Relaxed crystal structures

NaB2CN (Pbcm), relaxed in r2SCAN:
{"group": "Pbcm", "cell": {"a": 5.249, "b": 4.554, "c": 8.83}, "sites": [["Na", "4c", 0.1794, 0.25, 0], ["C", "4d", 0.8716, 0.0922, 0.25], ["N", "4d", 0.3782, 0.0946, 0.25], ["B", "4d", 0.8714, 0.428, 0.25], ["B", "4d", 0.3807, 0.4253, 0.25]]}

MgB4C2N2 (P21212), relaxed in r2SCAN:
{"group": "P2_12_12", "cell": {"a": 4.508, "b": 7.445, "c": 5.219}, "sites": [["Mg", "2a", 0, 0, 0.1048], ["C", "4c", 0.8025, 0.2434, 0.8729], ["N", "4c", 0.8063, 0.2328, 0.3789], ["B", "4c", 0.1399, 0.2574, 0.8672], ["B", "4c", 0.1337, 0.2612, 0.3807]]}

MgB4C2N2 (Cmce), relaxed in r2SCAN:
{"group": "Cmce", "cell": {"a": 5.211, "b": 9.03, "c": 7.408}, "sites": [["Mg", "4a", 0, 0, 0], ["C", "8e", 0.25, 0.9349, 0.25], ["B", "8e", 0.25, 0.1052, 0.25], ["N", "8f", 0, 0.185, 0.2303], ["B", "8f", 0, 0.8492, 0.2679]]}

NaB2CN (Pmma), relaxed in r2SCAN:
{"group": "Pmma", "cell": {"a": 8.742, "b": 2.651, "c": 4.524}, "sites": [["Na", "2a", 0, 0, 0], ["C", "2f", 0.25, 0.5, 0.8445], ["B", "2f", 0.25, 0.5, 0.1839], ["N", "2e", 0.25, 0, 0.3455], ["B", "2e", 0.25, 0, 0.6742]]}

MgB4C2N2 (Pmc21), relaxed in r2SCAN:
{"group": "Pmc2_1", "cell": {"a": 3.737, "b": 10.457, "c": 4.528}, "sites": [["Mg", "2b", 0.5, 0.905, 0.1667], ["C", "2a", 0, 0.0666, 1.0008], ["C", "2a", 0, 0.8044, 1.0077], ["N", "2a", 0, 0.3225, 0.0073], ["N", "2a", 0, 0.5591, 0.0038], ["B", "2a", 0, 0.066, 0.3375], ["B", "2a", 0, 0.7982, 0.3472], ["B", "2a", 0, 0.3221, 0.3338], ["B", "2a", 0, 0.5595, 0.3343]]}

BeB4C2N2 (P1), relaxed in r2SCAN:
{"group": "P1", "cell": {"a": 5.188, "b": 5.208, "c": 3.463, "alpha": 90.08, "beta": 70, "gamma": 120.06}, "sites": [["Be", "1a", 0.201, 0.1, 0.397], ["C", "1a", 0.0105, 0.0206, 0.9708], ["C", "1a", 0.4835, 1.0103, 0.0513], ["N", "1a", 0.0083, 0.5199, -0.0227], ["N", "1a", 0.4916, 0.5105, 0.0259], ["B", "1a", 0.1733, 0.3634, -0.0208], ["B", "1a", 0.6794, 0.356, -0.0107], ["B", "1a", 0.1762, 0.8429, -0.0291], ["B", "1a", 0.6508, 0.841, 0.0378]]}

NaBeBN2 (Pbcm), relaxed in r2SCAN:
{"group": "Pbcm", "cell": {"a": 5.381, "b": 4.624, "c": 8.686}, "sites": [["Na", "4c", 0.1984, 0.25, 0], ["Be", "4d", 0.8701, 0.1011, 0.25], ["B", "4d", 0.3838, 0.0811, 0.25], ["N", "4d", 0.8594, 0.4461, 0.25], ["N", "4d", 0.3884, 0.4061, 0.25]]}

NaB2CN (Pmmn), relaxed in r2SCAN:
{"group": "Pmmn", "origin": 2, "cell": {"a": 5.259, "b": 9.079, "c": 4.541}, "sites": [["Na", "4e", 0.25, 0.0114, 0.2323], ["B", "2a", 0.25, 0.25, 0.9086], ["B", "2b", 0.25, 0.75, 0.0834], ["B", "4f", 0.5019, 0.25, 0.4162], ["C", "4f", 0.0004, 0.25, 0.0793], ["N", "2a", 0.25, 0.25, 0.5789], ["N", "2b", 0.25, 0.75, 0.4161]]}

NaB2CN (Pmc21), relaxed in r2SCAN:
{"group": "Pmc2_1", "cell": {"a": 4.425, "b": 5.248, "c": 4.553}, "sites": [["Na", "2b", 0.5, 0.1797, 0.255], ["C", "2a", 0, 0.8717, 0.0979], ["N", "2a", 0, 0.3783, 0.1003], ["B", "2a", 0, 0.8715, 0.4336], ["B", "2a", 0, 0.3806, 0.4309]]}
